Relaxed structures: P4/mbm RbAlF4(001) on P63mc ZnO(10-10)

2 cells of RbAlF4(001) on 3 of ZnO(10-10), with [100] along [0001]; the film is strained by +2.5% and −4.5% in the plane and +0.9% along its normal. The learned potential PET-MAD placed the film on the substrate, for up to three pairs of terminations. DFT then relaxed up to 6 Å on each side of the interface, with the rest of the substrate held and the rest of the film rigid, and the same atoms of each slab alone.

The interface (12 Al, 48 F, 48 O, 12 Rb and 48 Zn atoms), relaxed in r2SCAN+rVV10:
168
Lattice="0 5.2019 0 -9.6961 0 0 0 0 56" pbc="T T F"
O -8.083 3.217 7.619
O -4.851 3.217 7.619
O -1.619 3.217 7.619
Zn -8.087 5.027 7.943
Zn -4.855 5.027 7.943
Zn -1.623 5.027 7.943
Zn -6.467 2.608 8.421
Zn -3.235 2.608 8.421
Zn -0.003 2.608 8.421
O -6.471 0.644 8.547
O -3.239 0.644 8.547
O -0.007 0.644 8.547
O -6.465 3.235 10.377
O -3.233 3.235 10.377
O -0.001 3.235 10.377
Zn -6.465 5.194 10.45
Zn -3.233 5.194 10.45
Zn -0.001 5.194 10.45
O -8.081 0.644 11.326
O -4.849 0.644 11.326
O -1.617 0.644 11.326
Zn -8.081 2.624 11.295
Zn -4.849 2.624 11.295
Zn -1.617 2.624 11.295
Zn -8.08 0.002 13.18
Zn -4.848 0.002 13.18
Zn -1.616 0.002 13.18
O -8.08 3.228 13.18
O -4.848 3.228 13.18
O -1.616 3.228 13.18
O -6.464 0.627 14.113
O -3.232 0.627 14.113
O 0 0.627 14.113
Zn -6.464 2.603 14.113
Zn -3.232 2.603 14.113
Zn 0 2.603 14.113
Zn -6.464 0.002 15.979
Zn -3.232 0.002 15.979
Zn 0 0.002 15.979
O -6.464 3.228 15.979
O -3.232 3.228 15.979
O 0 3.228 15.979
O -8.08 0.627 16.912
O -4.848 0.627 16.912
O -1.616 0.627 16.912
Zn -8.08 2.603 16.912
Zn -4.848 2.603 16.912
Zn -1.616 2.603 16.912
Zn -8.08 0.002 18.778
Zn -4.848 0.002 18.778
Zn -1.616 0.002 18.778
O -8.08 3.228 18.778
O -4.848 3.228 18.778
O -1.616 3.228 18.778
O -6.464 0.627 19.711
O -3.232 0.627 19.711
O 0 0.627 19.711
Zn -6.464 2.603 19.711
Zn -3.232 2.603 19.711
Zn 0 2.603 19.711
Zn -6.464 0.002 21.578
Zn -3.232 0.002 21.578
Zn 0 0.002 21.578
O -6.464 3.228 21.578
O -3.232 3.228 21.578
O 0 3.228 21.578
O -8.08 0.627 22.51
O -4.848 0.627 22.51
O -1.616 0.627 22.51
Zn -8.08 2.603 22.51
Zn -4.848 2.603 22.51
Zn -1.616 2.603 22.51
Zn -8.083 0.003 24.388
Zn -4.852 0.001 24.381
O -8.085 3.222 24.385
O -4.845 3.222 24.383
O -1.621 3.221 24.382
Zn -1.617 5.2 24.373
O -6.464 0.61 25.293
O -3.23 0.614 25.285
O -0.011 0.612 25.294
Zn -6.463 2.57 25.269
Zn -3.232 2.576 25.287
Zn -0.007 2.574 25.278
O -6.461 3.195 27.184
O -3.229 3.196 27.206
O -0.019 3.198 27.196
Zn -6.455 5.168 27.225
Zn -3.218 5.174 27.184
Zn -0.041 5.174 27.211
Zn -8.085 2.407 27.821
Zn -4.853 2.403 27.866
Zn -1.619 2.397 27.901
O -8.094 0.57 27.976
O -4.834 0.563 28.019
O -1.635 0.556 28.084
Rb -3.694 4.896 30.523
Rb -8.595 4.845 30.573
F -8.783 2.221 31.322
F -3.889 2.256 31.317
F -6.14 4.472 31.344
F -1.308 4.448 31.389
F -7.188 1.014 32.884
F -2.333 1.019 32.908
F -4.74 0.521 33.027
F -9.591 0.513 33.068
Al -8.651 2.088 33.088
Al -3.8 2.094 33.085
F -7.722 3.661 33.14
Al -6.213 4.668 33.096
Al -1.372 4.665 33.133
F -2.881 3.668 33.191
F -5.29 3.104 33.307
F -0.437 3.104 33.345
F -8.519 1.968 34.846
F -3.701 1.957 34.846
F -6.244 4.828 34.849
F -1.397 4.831 34.883
Rb -6.181 2.097 36.255
Rb -1.333 2.097 36.255
Rb -8.605 4.698 36.255
Rb -3.757 4.698 36.255
F -8.606 2.096 37.634
F -3.758 2.096 37.634
F -6.179 4.697 37.634
F -1.331 4.697 37.634
F -9.533 0.52 39.402
F -4.685 0.52 39.402
F -7.113 1.068 39.4
F -2.265 1.068 39.4
Al -8.605 2.097 39.401
Al -3.757 2.097 39.401
F -5.25 3.124 39.402
F -0.402 3.124 39.402
F -7.678 3.674 39.4
F -2.83 3.674 39.4
Al -6.181 4.697 39.401
Al -1.333 4.697 39.401
F -8.604 2.098 41.167
F -3.756 2.098 41.167
F -6.182 4.697 41.168
F -1.334 4.697 41.168
Rb -6.181 2.097 42.546
Rb -1.333 2.097 42.546
Rb -8.605 4.698 42.546
Rb -3.757 4.698 42.546
F -8.606 2.096 43.943
F -3.758 2.096 43.943
F -6.186 4.694 43.962
F -1.338 4.694 43.962
F -9.543 0.527 45.709
F -4.695 0.527 45.709
F -7.109 1.075 45.725
F -2.261 1.075 45.725
Al -8.609 2.094 45.703
Al -3.76 2.094 45.703
F -5.261 3.11 45.723
F -0.413 3.11 45.723
F -7.674 3.659 45.716
F -2.825 3.659 45.716
Al -6.184 4.694 45.732
Al -1.336 4.694 45.732
F -8.611 2.092 47.477
F -3.763 2.092 47.477
F -6.181 4.694 47.507
F -1.333 4.694 47.507
Rb -6.187 2.094 48.365
Rb -1.339 2.094 48.365

The strained slab of P4/mbm RbAlF4(001) alone (12 Al, 48 F and 12 Rb atoms), relaxed in r2SCAN+rVV10:
72
Lattice="0 5.2019 0 -9.6961 0 0 0 0 32" pbc="T T F"
Rb -8.609 4.678 7.06
Rb -3.762 4.678 7.059
F -8.628 2.076 7.91
F -3.785 2.075 7.91
F -6.184 4.649 7.941
F -1.337 4.649 7.937
F -9.541 0.481 9.688
F -4.692 0.48 9.692
F -7.13 1.027 9.689
F -2.282 1.027 9.685
Al -8.618 2.065 9.677
Al -3.77 2.065 9.677
F -5.259 3.098 9.727
F -0.411 3.098 9.723
F -2.847 3.65 9.691
F -7.695 3.65 9.695
Al -6.193 4.665 9.708
Al -1.345 4.664 9.705
F -8.608 2.057 11.45
F -3.756 2.058 11.45
F -6.197 4.679 11.471
F -1.349 4.678 11.468
Rb -6.189 2.068 12.851
Rb -1.341 2.068 12.851
Rb -8.613 4.669 12.851
Rb -3.764 4.669 12.851
F -8.614 2.067 14.23
F -3.766 2.067 14.23
F -6.187 4.669 14.23
F -1.339 4.669 14.23
F -9.541 0.491 15.998
F -4.693 0.491 15.998
F -7.121 1.04 15.996
F -2.273 1.04 15.996
Al -8.613 2.068 15.997
Al -3.765 2.068 15.997
F -5.258 3.096 15.998
F -0.41 3.096 15.998
F -7.686 3.646 15.996
F -2.838 3.646 15.996
Al -6.189 4.668 15.997
Al -1.341 4.668 15.997
F -8.612 2.07 17.764
F -3.764 2.07 17.764
F -6.19 4.668 17.764
F -1.342 4.668 17.764
Rb -6.189 2.068 19.142
Rb -1.341 2.068 19.142
Rb -8.613 4.669 19.142
Rb -3.764 4.669 19.142
F -8.614 2.067 20.539
F -3.766 2.067 20.539
F -6.194 4.666 20.558
F -1.346 4.666 20.558
F -9.551 0.499 22.305
F -4.703 0.499 22.305
F -7.117 1.047 22.322
F -2.269 1.047 22.322
Al -8.616 2.065 22.3
Al -3.768 2.065 22.3
F -5.269 3.082 22.319
F -0.421 3.082 22.319
F -7.681 3.631 22.312
F -2.833 3.631 22.312
Al -6.192 4.666 22.328
Al -1.344 4.666 22.328
F -8.619 2.064 24.073
F -3.771 2.064 24.073
F -6.189 4.666 24.103
F -1.34 4.666 24.103
Rb -6.195 2.065 24.961
Rb -1.347 2.065 24.961
